Relaxed point defects in InLiSeS15Mg14 (Amm2)

Each is one defect in a periodic cell, named by the atoms that it adds and removes. Nearby atoms may have rearranged, and its site needn't be the most stable one. Unless it was free, the lattice is the bulk crystal's, which may come from another functional.

Se in place of one Li atom (In2LiMg28S30Se3, charge -3), loosely relaxed in r2SCAN:
64
Lattice="0 0 10.4451 -7.4149 7.4101 5.2226 -7.4149 -7.4101 5.2226" pbc="T T T"
Mg -1.965 -1.963 2.644
Mg -1.967 1.957 2.646
S -2.086 -2.077 5.082
Mg -3.673 -0.003 5.148
S -2.098 2.075 5.075
Mg -3.824 -3.706 5.191
S -5.593 -1.855 5.19
S -5.595 1.85 5.188
Mg -3.828 3.697 5.19
Li -7.413 -0.006 5.256
In -7.414 7.394 5.835
Mg -1.645 -1.637 7.563
Mg -1.639 1.629 7.551
Mg -9.307 1.863 7.75
S -7.413 -3.656 7.811
S -3.609 -3.603 7.801
Mg -9.307 -1.874 7.752
Mg -5.521 -1.873 7.753
S -7.415 -0.002 7.811
S -3.66 -0.005 7.79
Mg -5.52 1.861 7.75
S -3.609 3.593 7.807
S -7.413 3.65 7.809
Se -7.414 -7.409 8.294
Mg -7.414 -3.871 10.373
S -9.278 -1.848 10.387
S -5.55 -1.849 10.387
Mg -11.167 -0.004 10.414
In -7.413 -0.011 10.372
Mg -3.663 -0.004 10.415
S -9.27 1.835 10.389
S -5.557 1.836 10.389
Mg -7.415 3.846 10.374
S -12.895 -1.931 10.56
S -1.934 -1.93 10.561
S -12.901 1.921 10.58
S -1.929 1.92 10.582
Se -7.41 -7.378 11.34
S -7.413 -3.771 12.997
S -11.067 -0.01 13.013
Se -7.414 0 13.026
S -3.759 -0.01 13.014
S -7.413 3.766 13.002
Mg -12.863 -1.962 13.088
Mg -9.313 -1.943 13.053
Mg -5.515 -1.942 13.052
Mg -9.315 1.934 13.052
Mg -5.512 1.933 13.053
Mg -12.861 1.956 13.091
S -7.417 7.396 13.957
S -12.742 -2.08 15.524
S -12.728 2.076 15.521
Mg -11.003 -3.705 15.637
Mg -7.415 -3.696 15.645
S -9.235 -1.854 15.635
Mg -11.157 -0.004 15.592
S -9.234 1.848 15.633
Mg -10.998 3.698 15.635
Mg -7.415 3.684 15.64
Mg -13.185 -1.635 18.004
Mg -13.189 1.628 17.999
S -11.221 -3.602 18.248
S -11.167 -0.005 18.235
S -11.218 3.594 18.252

Se in place of one Li atom (In2LiMg28S30Se3, charge +2, atomic moments summing to 0.7 μB), loosely relaxed in r2SCAN:
64
Lattice="0 0 10.4451 -7.4149 7.4101 5.2226 -7.4149 -7.4101 5.2226" pbc="T T T"
Mg -1.913 1.91 2.594
S -5.537 -5.533 5.223
Mg -3.774 -3.704 5.222
Mg -7.414 -3.628 5.226
S -5.512 -1.886 5.233
S -1.787 -1.779 5.202
Mg -3.789 -0.006 5.218
S -5.513 1.875 5.226
Mg -3.778 3.698 5.216
S -5.537 5.525 5.215
Li -7.414 -0.005 5.298
S -1.783 1.768 5.257
Se -7.414 7.407 7.743
S -7.414 -3.711 7.844
S -3.704 -3.699 7.831
Mg -9.274 -1.858 7.8
Mg -5.554 -1.859 7.8
Mg -1.872 -1.871 7.846
S -11.132 -0.007 7.842
S -3.696 -0.006 7.842
Mg -9.273 1.849 7.794
Mg -5.555 1.849 7.794
S -7.414 3.695 7.83
S -3.703 3.689 7.829
Mg -9.326 5.491 7.809
Mg -5.501 5.49 7.809
S -7.415 -0.001 7.896
Mg -1.869 1.863 7.858
S -9.3 -1.912 10.434
S -5.526 -1.914 10.433
Mg -11.116 -0.004 10.448
In -7.414 -0.004 10.417
Mg -3.712 -0.004 10.448
S -9.302 1.904 10.439
S -5.529 1.903 10.439
Mg -7.415 3.69 10.435
Se -7.413 7.41 10.442
Mg -7.414 -3.696 10.455
S -11.132 -0.002 13.047
Se -7.414 -0.007 13.03
S -3.696 -0.001 13.047
Mg -12.915 1.91 13.039
S -7.414 3.73 13.045
S -7.414 -3.73 13.059
Mg -9.309 -1.901 13.1
Mg -5.519 -1.902 13.099
Mg -9.309 1.894 13.093
Mg -5.519 1.893 13.093
Mg -5.541 5.538 13.069
S -7.414 7.405 13.171
S -13.041 -1.78 15.646
In -7.414 7.406 15.625
S -9.292 -5.532 15.668
Mg -11.052 -3.705 15.667
S -9.314 -1.884 15.678
Mg -11.039 -0.005 15.663
S -13.046 1.766 15.701
S -9.316 1.877 15.672
Mg -7.414 3.62 15.662
Mg -11.05 3.699 15.662
S -9.29 5.526 15.661
S -11.124 -3.699 18.276
Mg -12.959 1.863 18.303
S -11.125 3.689 18.274

Se in place of one Mg atom (In2Li2Mg27S30Se3, charge +2), relaxed in r2SCAN:
64
Lattice="0 0 10.4451 -7.4149 7.4101 5.2226 -7.4149 -7.4101 5.2226" pbc="T T T"
S -3.706 -0.035 2.614
Mg -1.9 1.895 2.647
S -3.707 -3.703 2.707
S -5.557 -5.532 5.194
Se -3.702 -3.555 5.249
Mg -3.708 0.106 5.223
S -5.558 1.841 5.224
S -1.851 1.836 5.225
Mg -7.399 3.632 5.218
Mg -3.705 3.606 5.219
S -5.554 5.531 5.207
S -5.434 -1.959 5.255
S -1.98 -1.961 5.256
S -3.705 -3.69 7.721
S -7.396 -3.699 7.823
Mg -9.284 -1.873 7.79
S -11.121 0.004 7.838
S -3.706 -0.022 7.836
Mg -9.255 1.827 7.797
Mg -5.544 1.862 7.792
Mg -1.866 1.859 7.793
S -7.429 3.69 7.837
S -3.704 3.692 7.829
Mg -9.288 5.521 7.811
Se -7.426 7.392 7.837
Mg -5.585 -1.834 7.857
S -7.399 -0.015 7.863
Mg -5.51 5.504 7.867
S -5.49 -5.487 10.448
Mg -7.427 -3.778 10.44
S -9.276 -1.882 10.429
S -5.505 -1.912 10.431
Mg -11.122 -0.03 10.436
In -7.389 -0.035 10.42
Mg -3.706 0.01 10.448
S -9.269 1.878 10.417
S -5.532 1.856 10.436
S -1.88 1.855 10.436
Mg -7.341 3.715 10.442
S -5.57 5.557 10.446
Mg -5.541 -1.889 13.034
S -11.12 0.016 13.032
S -7.431 3.711 13.047
Mg -5.544 5.538 13.013
S -7.397 -3.72 13.058
Mg -9.315 -1.906 13.091
Se -7.4 -0.018 13.061
Mg -12.961 1.862 13.09
Mg -9.28 1.861 13.09
Mg -5.513 1.895 13.092
S -3.707 3.701 13.055
Mg -9.242 5.577 13.082
S -7.428 7.395 13.086
In -7.439 7.379 15.64
Mg -7.485 -3.696 15.663
Mg -11.122 -3.599 15.668
S -9.261 -1.857 15.668
Mg -11.121 -0.009 15.657
Li -14.634 0.179 15.74
Li -7.607 0.177 15.741
S -9.334 1.921 15.67
Mg -11.12 3.645 15.702
S -9.324 5.496 15.653
Mg -12.988 1.827 18.244

Se in place of one Mg atom (In2Li2Mg27S30Se3, charge -2), relaxed in r2SCAN:
64
Lattice="0 0 10.4451 -7.4149 7.4101 5.2226 -7.4149 -7.4101 5.2226" pbc="T T T"
Mg -1.871 1.866 2.646
S -3.696 3.68 2.623
Se -4.091 -2.186 5.218
Mg -3.565 0.216 5.213
S -5.501 1.842 5.231
Mg -3.689 3.647 5.222
S -5.504 5.482 5.204
S -6.364 -1.838 5.275
Li -7.459 0.242 5.314
Mg -5.497 -1.933 7.699
Mg -9.245 -1.881 7.778
Mg -5.541 1.816 7.806
Mg -1.83 1.819 7.8
Mg -9.29 1.859 7.823
S -7.368 3.649 7.795
S -3.694 3.667 7.818
Se -7.399 7.372 7.821
S -7.438 -3.761 7.885
S -11.114 -0.037 7.852
S -7.412 -0.014 7.895
S -3.681 0.014 7.888
Mg -9.331 5.439 7.947
Mg -5.508 5.485 7.875
Mg -7.356 -3.769 10.446
S -9.3 -1.912 10.43
S -5.568 -1.869 10.418
Mg -3.709 -0.074 10.441
In -14.778 -0.031 10.411
Mg -11.103 0.037 10.44
In -7.453 0.005 10.42
S -12.999 1.817 10.421
S -9.249 1.84 10.433
S -1.921 1.839 10.432
S -5.511 1.876 10.437
Mg -7.381 3.682 10.44
S -8.902 5.582 10.449
S -9.249 -5.504 10.459
Mg -9.301 5.475 12.949
S -7.418 -3.767 13.019
S -11.11 -0.035 13.024
Se -7.389 -0.038 13.035
S -3.67 0.021 12.985
Mg -5.548 5.528 13.007
Mg -9.286 -1.926 13.112
Mg -12.892 1.896 13.062
Mg -9.32 1.894 13.055
Mg -5.501 1.86 13.083
S -7.368 3.666 13.084
S -7.402 7.375 13.091
S -11.096 3.654 13.247
Mg -5.435 -1.97 13.25
S -9.227 5.532 15.646
Mg -7.536 -3.885 15.668
Mg -11.149 -3.668 15.67
S -12.919 -1.908 15.67
S -9.405 -1.921 15.673
Li -14.708 0.004 15.742
Mg -11.12 -0.037 15.659
S -12.966 1.786 15.669
S -9.248 1.804 15.664
Mg -11.115 3.556 15.656
Mg -7.419 3.627 15.661
S -11.087 3.633 18.067
Mg -12.919 1.859 18.255

Se in place of one Mg atom (In2Li2Mg27S30Se3, charge -4), relaxed in r2SCAN:
64
Lattice="0 0 10.4451 -7.4149 7.4101 5.2226 -7.4149 -7.4101 5.2226" pbc="T T T"
Mg -1.877 -1.858 2.582
Mg -1.868 1.866 2.604
S -3.705 3.656 2.612
S -5.675 -5.235 5.051
Mg -3.717 -3.583 5.152
S -5.526 -1.807 5.178
S -1.886 -1.805 5.173
Mg -3.709 0.012 5.177
S -5.543 1.834 5.183
S -1.88 1.825 5.184
Mg -3.707 3.607 5.21
S -5.556 5.372 5.179
Li -7.466 -0.027 5.262
Mg -5.516 -5.39 7.692
S -7.43 -0.011 7.703
Mg -5.65 5.313 7.741
S -7.4 -3.698 7.816
S -3.706 -3.543 7.789
Mg -5.585 -1.809 7.771
Mg -1.838 -1.796 7.762
S -11.125 0.018 7.845
S -3.711 -0.015 7.801
Mg -9.316 1.835 7.773
Mg -5.58 1.773 7.778
Mg -1.843 1.786 7.775
S -3.719 3.495 7.811
S -7.44 3.658 7.751
Mg -9.308 -1.855 7.861
S -9.193 2.187 10.251
Mg -7.416 -3.765 10.39
Mg -3.722 -3.71 10.386
S -9.263 -2.068 10.404
S -5.504 -1.864 10.397
S -1.915 -1.876 10.397
In -14.668 0.031 10.393
In -7.605 0.029 10.405
Mg -3.714 -0.002 10.408
S -5.501 1.866 10.433
S -1.93 1.86 10.429
Mg -7.386 3.806 10.422
S -5.564 5.442 10.559
Se -10.982 0.607 11.925
S -7.419 -3.736 12.976
S -3.717 -3.655 12.976
Mg -9.245 -2.059 13.009
Mg -5.55 -1.863 13.026
S -3.706 -0.006 13.007
Mg -5.535 1.862 13.048
Mg -9.233 2.061 13.027
S -7.413 3.735 13.044
Se -14.751 0.013 13.141
Se -7.476 0.001 13.158
S -11.201 -0.756 13.598
Mg -7.455 -3.604 15.641
S -12.924 1.9 15.599
S -9.326 1.903 15.611
Mg -7.404 3.661 15.618
Mg -11.128 -3.687 15.669
Li -14.771 -0.014 15.698
S -9.27 -1.964 15.776
Mg -11.127 0.044 15.868
S -14.818 -0.004 18.149
Mg -12.945 1.848 18.22
Mg -12.921 -1.843 18.303

Se in place of one Mg atom (In2Li2Mg27S30Se3, charge +1, atomic moments summing to 0.7 μB), loosely relaxed in r2SCAN:
64
Lattice="0 0 10.4451 -7.4149 7.4101 5.2226 -7.4149 -7.4101 5.2226" pbc="T T T"
S -3.713 -3.704 2.702
Mg -1.9 1.89 2.651
S -5.695 -5.679 5.202
S -1.717 -1.71 5.237
Mg -3.626 0.063 5.22
S -5.547 1.812 5.222
Mg -7.395 3.626 5.214
Mg -3.72 3.611 5.22
S -5.531 5.481 5.204
Se -3.774 -3.561 5.28
S -5.44 -1.967 5.257
S -3.709 -3.685 7.714
S -11.119 -3.704 7.832
S -7.4 -3.7 7.825
Mg -9.28 -1.871 7.792
S -11.116 0 7.836
S -3.712 -0.017 7.838
Mg -9.262 1.839 7.806
Mg -5.542 1.858 7.788
Mg -1.863 1.853 7.792
S -7.419 3.678 7.824
S -3.703 3.695 7.83
Se -7.427 7.391 7.842
Mg -5.582 -1.834 7.852
S -7.399 -0.017 7.857
Mg -9.282 5.523 7.896
Mg -5.515 5.505 7.868
S -9.281 -5.51 10.449
S -5.504 -5.5 10.446
Mg -7.425 -3.776 10.441
S -9.27 -1.864 10.43
S -5.516 -1.904 10.428
Mg -11.143 -0.021 10.435
In -7.415 0.001 10.422
Mg -3.709 0.015 10.446
S -9.27 1.878 10.418
S -5.559 1.861 10.431
S -1.911 1.872 10.439
Mg -7.383 3.797 10.437
Mg -5.533 -1.893 13.043
S -11.116 0.013 13.033
S -3.713 -0.028 13.05
Mg -5.551 5.543 13.012
Mg -9.227 5.587 13
S -7.402 -3.72 13.059
Mg -9.313 -1.907 13.089
Se -7.401 -0.019 13.07
Mg -12.97 1.851 13.076
Mg -9.284 1.871 13.077
Mg -5.509 1.893 13.09
S -7.42 3.7 13.051
S -7.422 7.401 13.081
S -9.327 5.496 15.644
In -7.457 7.346 15.642
Mg -7.473 -3.717 15.665
Mg -11.106 -3.618 15.668
S -12.914 -1.866 15.668
S -9.246 -1.858 15.669
Mg -11.119 -0.007 15.656
Li -14.715 0.089 15.745
Li -7.59 0.167 15.745
S -9.335 1.917 15.665
Mg -11.131 3.642 15.727
Mg -12.996 1.817 18.256

Se in place of one Mg atom (In2Li2Mg27S30Se3, charge -1, atomic moments summing to 0.7 μB), loosely relaxed in r2SCAN:
64
Lattice="0 0 10.4451 -7.4149 7.4101 5.2226 -7.4149 -7.4101 5.2226" pbc="T T T"
S -3.704 -0.045 2.618
S -3.699 3.668 2.62
Mg -1.892 1.852 2.656
S -6.154 -1.911 5.217
Mg -3.604 0.167 5.244
S -5.512 1.82 5.233
Mg -7.402 3.612 5.218
Mg -3.699 3.625 5.224
S -5.506 5.481 5.204
Se -3.899 -2.339 5.284
Li -7.494 0.158 5.309
Mg -9.271 -1.878 7.781
Mg -5.6 -1.885 7.819
S -11.115 -0.019 7.842
Mg -5.541 1.817 7.797
Mg -1.854 1.814 7.793
Mg -9.312 1.882 7.822
S -7.37 3.64 7.797
S -3.7 3.667 7.826
Se -7.397 7.387 7.826
S -7.446 -3.745 7.865
S -7.417 -0.018 7.874
S -3.699 -0.019 7.862
Mg -9.274 5.449 7.906
Mg -5.508 5.491 7.876
S -3.706 -3.671 7.969
Mg -7.399 -3.794 10.437
S -9.308 -1.913 10.427
S -5.582 -1.864 10.438
In -14.771 -0.028 10.418
Mg -11.114 0.037 10.434
In -7.478 0.015 10.418
S -13.023 1.803 10.419
S -9.237 1.834 10.422
S -1.927 1.832 10.443
S -5.501 1.852 10.443
Mg -7.332 3.655 10.441
S -8.832 5.553 10.45
S -9.269 -5.539 10.451
Mg -3.703 -0.067 10.458
S -7.45 -3.775 13.01
S -11.118 -0.012 13.021
Se -7.422 -0.021 13.05
Mg -12.902 1.911 13.049
Mg -9.337 1.918 13.041
Mg -9.225 5.513 12.999
Mg -5.541 5.529 13.006
Mg -5.553 -1.958 13.075
Mg -9.308 -1.92 13.1
Mg -5.506 1.852 13.101
S -7.37 3.665 13.087
S -7.4 7.386 13.094
Mg -7.542 -3.855 15.657
Mg -11.123 -3.65 15.672
S -12.893 -1.897 15.669
S -9.349 -1.904 15.669
Li -14.679 0.036 15.743
Mg -11.111 -0.025 15.652
S -12.945 1.837 15.66
S -9.279 1.843 15.661
Mg -11.116 3.606 15.667
S -9.239 5.534 15.657
S -11.12 3.705 18.123
Mg -12.927 1.872 18.258

Se in place of one Mg atom (In2Li2Mg27S30Se3, charge -3, atomic moments summing to 0.6 μB), relaxed in r2SCAN:
64
Lattice="0 0 10.4451 -7.4149 7.4101 5.2226 -7.4149 -7.4101 5.2226" pbc="T T T"
Mg -1.881 -1.866 2.585
S -3.706 3.659 2.615
S -5.703 -5.264 5.044
Mg -3.715 -3.6 5.157
S -5.532 -1.816 5.175
S -1.882 -1.816 5.17
Mg -3.709 0.01 5.178
S -5.545 1.838 5.183
S -1.878 1.831 5.184
Mg -3.705 3.624 5.211
S -5.585 5.401 5.177
Li -7.463 -0.029 5.264
Mg -5.516 -5.389 7.706
S -7.439 3.658 7.75
Mg -9.284 -5.539 7.83
S -7.399 -3.697 7.816
S -3.706 -3.545 7.794
Mg -5.579 -1.815 7.768
Mg -1.844 -1.802 7.76
S -11.124 0.016 7.846
S -7.427 -0.009 7.77
S -3.71 -0.014 7.802
Mg -9.322 1.841 7.76
Mg -5.574 1.782 7.772
Mg -1.848 1.796 7.769
S -3.718 3.505 7.812
Mg -5.648 5.308 7.752
Mg -9.313 -1.861 7.852
S -9.156 2.153 10.239
Mg -7.411 -3.769 10.392
Mg -3.721 -3.711 10.388
S -9.227 -2.034 10.403
S -1.892 -1.858 10.399
S -5.529 -1.848 10.4
In -14.662 0.034 10.392
In -7.611 0.033 10.402
Mg -3.714 -0.004 10.41
S -5.527 1.846 10.427
S -1.91 1.845 10.423
Mg -7.383 3.806 10.42
S -5.568 5.446 10.553
Se -10.981 0.614 11.925
S -7.418 -3.734 12.976
S -3.717 -3.66 12.981
Mg -9.249 -2.065 13.026
Mg -5.545 -1.869 13.03
S -3.705 -0.002 13.01
Mg -9.236 2.063 13.045
S -7.413 3.734 13.043
Se -14.754 0.009 13.084
Se -7.477 -0.003 13.093
Mg -5.534 1.866 13.052
S -11.203 -0.748 13.596
Mg -7.459 -3.603 15.64
S -12.928 1.896 15.598
S -9.321 1.896 15.613
Mg -7.409 3.658 15.62
Mg -11.128 -3.683 15.669
Li -14.774 -0.016 15.7
S -9.266 -1.957 15.77
Mg -11.13 0.038 15.869
S -14.822 -0.003 18.211
Mg -12.94 1.851 18.209
Mg -12.916 -1.846 18.295

Se in place of one In atom (InLi2Mg28S30Se3, charge +1), loosely relaxed in r2SCAN:
64
Lattice="0 0 10.4451 -7.4149 7.4101 5.2226 -7.4149 -7.4101 5.2226" pbc="T T T"
S -3.716 3.712 2.616
Mg -1.904 1.897 2.661
S -5.629 -5.622 5.245
Mg -7.418 -3.62 5.23
Mg -3.637 -3.559 5.228
S -5.528 -1.898 5.229
S -1.844 -1.833 5.221
Mg -3.71 -0.005 5.217
S -1.847 1.827 5.219
S -5.53 1.884 5.228
Mg -3.644 3.552 5.229
S -5.624 5.607 5.184
Se -7.41 7.405 5.242
Li -7.418 -0.004 5.3
S -7.417 -3.698 7.843
S -3.703 -3.699 7.834
Mg -9.277 -1.86 7.798
Mg -5.555 -1.862 7.797
Mg -1.848 -1.848 7.782
S -11.127 -0.002 7.844
S -3.708 -0.002 7.844
Mg -1.852 1.839 7.785
Mg -9.278 1.852 7.792
Mg -5.556 1.853 7.791
S -11.13 3.687 7.839
S -7.416 3.697 7.829
S -3.702 3.689 7.836
Se -7.415 7.4 7.778
Mg -5.514 -5.511 7.886
S -7.416 -0.002 7.89
S -0.002 -0.001 7.903
Mg -9.322 5.502 7.88
Mg -5.511 5.501 7.882
Mg -7.415 -3.789 10.448
S -9.315 -1.902 10.437
S -5.519 -1.902 10.437
Mg -11.108 -0.006 10.445
In -7.417 -0.006 10.422
Mg -3.723 -0.007 10.446
S -9.318 1.892 10.432
S -5.52 1.89 10.431
Mg -7.417 3.779 10.439
S -1.796 1.795 10.469
Li -7.415 7.407 10.564
S -11.126 -0.009 13.04
Se -7.416 -0.007 13.043
S -3.71 -0.008 13.042
S -7.417 3.71 13.042
Mg -5.571 5.561 13.003
S -7.418 -3.732 13.059
Mg -9.31 -1.905 13.1
Mg -5.523 -1.907 13.099
Mg -9.31 1.893 13.093
Mg -5.524 1.894 13.093
S -9.216 5.598 15.63
Mg -11.188 -3.565 15.674
S -9.303 -1.894 15.675
S -12.985 -1.836 15.666
Mg -11.122 -0.003 15.662
S -12.984 1.827 15.664
S -9.302 1.886 15.674
Mg -11.186 3.558 15.672
Mg -7.417 3.612 15.654
Mg -12.982 1.84 18.228

Li in place of one S atom (In2Li3Mg28S29Se2, charge +1), loosely relaxed in r2SCAN:
64
Lattice="0 0 10.4451 -7.4149 7.4101 5.2226 -7.4149 -7.4101 5.2226" pbc="T T T"
S -3.727 -0.052 2.642
S -3.714 3.67 2.627
Mg -1.913 1.828 2.666
Li -5.573 -4.167 4.212
In -6.739 -6.7 5.174
S -5.539 -2.1 5.247
Mg -3.686 0.009 5.244
S -5.566 1.814 5.249
Mg -3.748 3.592 5.244
S -5.51 5.507 5.216
Li -7.479 0.083 5.323
S -1.873 1.864 5.254
S -7.428 -3.742 7.818
Mg -9.317 -1.891 7.835
Mg -5.563 -1.915 7.821
S -3.743 -0.064 7.846
Mg -9.279 1.802 7.81
Mg -5.567 1.821 7.805
Mg -1.892 1.778 7.83
Mg -9.28 5.508 7.811
S -7.434 -0.062 7.897
S -11.156 -0.042 7.894
S -7.443 3.645 7.867
S -3.714 3.672 7.856
Mg -5.562 5.484 7.853
S -11.201 3.564 7.972
In -7.383 -0.025 10.44
Mg -7.434 -3.805 10.455
S -9.24 -1.95 10.465
S -5.562 -1.941 10.46
Mg -11.018 -0.183 10.455
Mg -3.63 -0.066 10.466
S -9.347 1.83 10.458
S -5.542 1.831 10.454
S -1.914 1.891 10.456
Mg -7.362 3.772 10.459
S -9.172 5.641 10.457
Mg -10.768 3.928 10.57
Se -14.82 -0.004 12.944
S -11.163 0.002 12.992
S -11.144 3.635 13.012
Mg -9.356 -1.926 13.104
Mg -5.507 -1.874 13.061
Se -7.437 -0.069 13.078
Mg -9.313 1.848 13.133
Mg -5.536 1.863 13.127
S -7.442 3.662 13.063
Mg -5.596 5.483 13.06
Mg -9.248 5.55 13.147
S -7.372 -3.83 13.16
Mg -12.961 1.855 13.162
S -7.433 7.359 13.169
Mg -11.151 -0.013 15.63
S -12.947 1.865 15.606
Mg -11.162 -3.646 15.686
S -12.955 -1.869 15.683
S -9.38 -1.791 15.687
Li -14.824 -0.002 15.676
S -9.323 1.826 15.701
Mg -11.087 3.621 15.675
Mg -7.453 3.684 15.692
S -9.391 5.409 15.704
Mg -7.783 -3.52 15.796
Mg -13.026 1.569 17.941

Li in place of one S atom (In2Li3Mg28S29Se2, charge +3), loosely relaxed in r2SCAN:
64
Lattice="0 0 10.4451 -7.4149 7.4101 5.2226 -7.4149 -7.4101 5.2226" pbc="T T T"
Mg -1.907 -1.883 2.672
Mg -1.933 1.916 2.658
Mg -7.365 -3.652 5.2
Mg -3.71 -3.608 5.209
S -5.536 -1.888 5.234
S -1.939 -1.917 5.232
Mg -3.762 0.008 5.222
S -5.541 1.883 5.248
Mg -7.383 3.641 5.233
Mg -3.725 3.619 5.229
Li -7.262 0.001 5.311
Li -0.579 -0.105 5.452
Mg -5.522 -5.343 7.557
S -11.115 -3.668 7.846
Mg -9.26 -1.872 7.827
Mg -5.552 -1.811 7.808
Mg -1.86 -1.847 7.805
Mg -9.261 1.893 7.826
Mg -5.547 1.858 7.814
Mg -1.871 1.863 7.809
Mg -5.534 5.396 7.819
Se -7.402 -7.338 7.916
S -7.374 -3.713 7.92
S -3.737 -3.684 7.918
S -7.438 0.004 7.909
S -3.691 0.007 7.86
S -7.424 3.712 7.856
S -5.55 -1.949 10.438
Mg -11.12 0.034 10.424
In -7.405 0.061 10.433
S -12.931 1.896 10.409
S -9.259 -5.501 10.46
Mg -7.637 -3.527 10.451
S -12.951 -1.808 10.46
S -9.387 -1.794 10.472
S -1.802 -1.8 10.455
Mg -3.708 0.04 10.459
S -9.342 1.891 10.472
S -5.53 1.9 10.453
Mg -7.416 3.784 10.469
S -7.354 -3.77 12.964
S -3.753 -3.74 12.972
S -3.714 0.005 13.047
S -11.099 -3.694 13.069
Mg -9.274 -1.945 13.111
Mg -5.518 -1.871 13.095
Se -7.46 -0.004 13.05
Mg -5.524 1.913 13.113
Mg -9.298 1.954 13.117
S -7.418 3.747 13.075
S -11.252 0.134 13.266
Li -13.089 0.131 14.726
In -7.408 -7.394 15.635
S -9.221 -5.531 15.668
Mg -11.102 -3.644 15.684
S -9.171 -1.984 15.684
S -12.917 -1.861 15.698
S -9.325 1.936 15.694
Mg -10.929 3.871 15.674
Mg -10.619 -0.147 15.753
Mg -12.972 -1.853 18.246
S -11.15 0.058 18.196
S -14.773 0.052 18.259
Mg -12.956 1.871 18.424

Li in place of one S atom (In2Li3Mg28S29Se2, charge -1), loosely relaxed in r2SCAN:
64
Lattice="0 0 10.4451 -7.4149 7.4101 5.2226 -7.4149 -7.4101 5.2226" pbc="T T T"
Mg -1.944 1.857 2.673
Mg -3.839 -3.761 5.227
S -5.523 -1.84 5.219
Mg -3.671 -0.019 5.214
S -5.516 1.819 5.225
Mg -7.377 3.626 5.217
Mg -3.667 3.576 5.219
S -5.374 5.357 5.183
Li -7.416 0.078 5.304
Li -7.135 -5.586 6.235
S -7.365 -3.705 7.778
Mg -9.282 -1.851 7.818
Mg -5.519 -1.852 7.786
S -3.681 -0.002 7.842
Mg -9.272 1.863 7.796
Mg -5.524 1.854 7.79
S -7.392 3.682 7.82
Mg -9.262 5.534 7.848
S -11.124 0.001 7.879
S -7.404 -0.004 7.864
S -11.118 3.684 7.857
S -9.289 -5.531 10.438
Mg -7.403 -3.764 10.439
S -9.238 -1.877 10.422
S -5.519 -1.867 10.417
In -7.412 -0.003 10.417
Mg -3.615 0.019 10.44
S -5.535 1.85 10.428
S -9.271 1.868 10.437
Mg -7.418 3.782 10.428
S -9.358 5.461 10.412
Li -7.476 7.339 10.415
Mg -11.3 0.137 10.455
S -7.417 7.348 12.752
Mg -9.216 -5.591 13.032
S -11.091 -3.725 13.049
Mg -12.929 -1.897 13.048
Mg -9.33 -1.887 13.046
S -11.093 0.008 13.03
S -3.694 -0.007 13.03
S -7.389 3.694 13.045
Mg -5.534 5.531 12.962
Mg -9.239 5.557 12.974
S -7.403 -3.698 13.054
Mg -5.468 -1.903 13.065
Se -7.392 -0.016 13.055
Mg -9.27 1.903 13.085
Mg -5.5 1.892 13.091
S -11.088 3.714 13.054
Mg -5.585 -5.576 13.182
Se -14.76 0.066 13.187
Mg -12.766 1.873 13.352
Mg -7.489 -3.31 15.537
S -12.913 -1.909 15.634
S -9.304 -5.384 15.67
Mg -11.092 -3.628 15.651
S -9.333 -1.76 15.674
Mg -11.151 0.027 15.706
S -9.269 1.867 15.67
Mg -11.063 3.662 15.711
S -9.299 5.49 15.678
S -12.887 1.932 15.769
S -11.099 -3.71 18.258
In -14.61 -0.154 20.575

Li in place of one S atom (In2Li3Mg28S29Se2, charge +2, atomic moments summing to 0.4 μB), loosely relaxed in r2SCAN:
64
Lattice="0 0 10.4451 -7.4149 7.4101 5.2226 -7.4149 -7.4101 5.2226" pbc="T T T"
S -3.708 -0.049 2.634
S -3.708 3.683 2.63
Mg -1.924 1.855 2.683
Li -5.552 -4.16 4.205
S -5.521 -2.107 5.244
Mg -3.677 0.012 5.241
S -5.55 1.805 5.248
Mg -7.42 3.617 5.241
Mg -3.721 3.569 5.244
S -5.519 5.497 5.221
Li -7.476 0.087 5.323
S -7.41 -3.75 7.801
Mg -9.309 -1.878 7.835
Mg -5.56 -1.897 7.817
S -3.723 -0.051 7.848
Mg -9.271 1.815 7.819
Mg -5.563 1.823 7.806
Mg -1.897 1.81 7.812
S -7.435 -0.054 7.903
S -11.169 -0.016 7.916
S -11.18 3.593 7.947
S -7.432 3.665 7.86
S -3.703 3.678 7.855
Mg -9.285 5.503 7.865
Mg -5.535 5.475 7.88
Mg -7.419 -3.801 10.447
In -7.386 -0.014 10.441
In -14.705 0.115 10.408
S -9.271 -5.545 10.478
S -9.229 -1.952 10.465
S -5.533 -1.94 10.457
Mg -11.014 -0.19 10.456
Mg -3.699 -0.03 10.462
S -9.353 1.839 10.46
S -5.548 1.848 10.453
S -1.91 1.881 10.457
Mg -7.362 3.77 10.459
S -9.166 5.649 10.461
Mg -10.756 3.936 10.581
Se -14.799 0.019 13.026
S -11.164 0.021 12.975
S -11.124 3.665 13.036
Mg -5.568 5.476 13.037
Mg -9.356 -1.908 13.102
Mg -5.5 -1.86 13.061
Se -7.433 -0.066 13.074
Mg -9.3 1.862 13.127
Mg -5.526 1.865 13.122
S -7.425 3.671 13.065
Mg -9.254 5.537 13.081
S -7.427 7.362 13.109
S -7.344 -3.853 13.185
Mg -12.938 1.878 13.162
Mg -11.153 0.003 15.623
S -12.936 1.877 15.598
Mg -11.176 -3.626 15.688
S -12.956 -1.859 15.685
S -9.385 -1.778 15.686
Li -14.817 0.007 15.71
S -9.325 1.86 15.703
Mg -11.079 3.648 15.677
S -9.267 5.538 15.69
Mg -7.781 -3.503 15.787
Mg -13.02 1.589 17.924
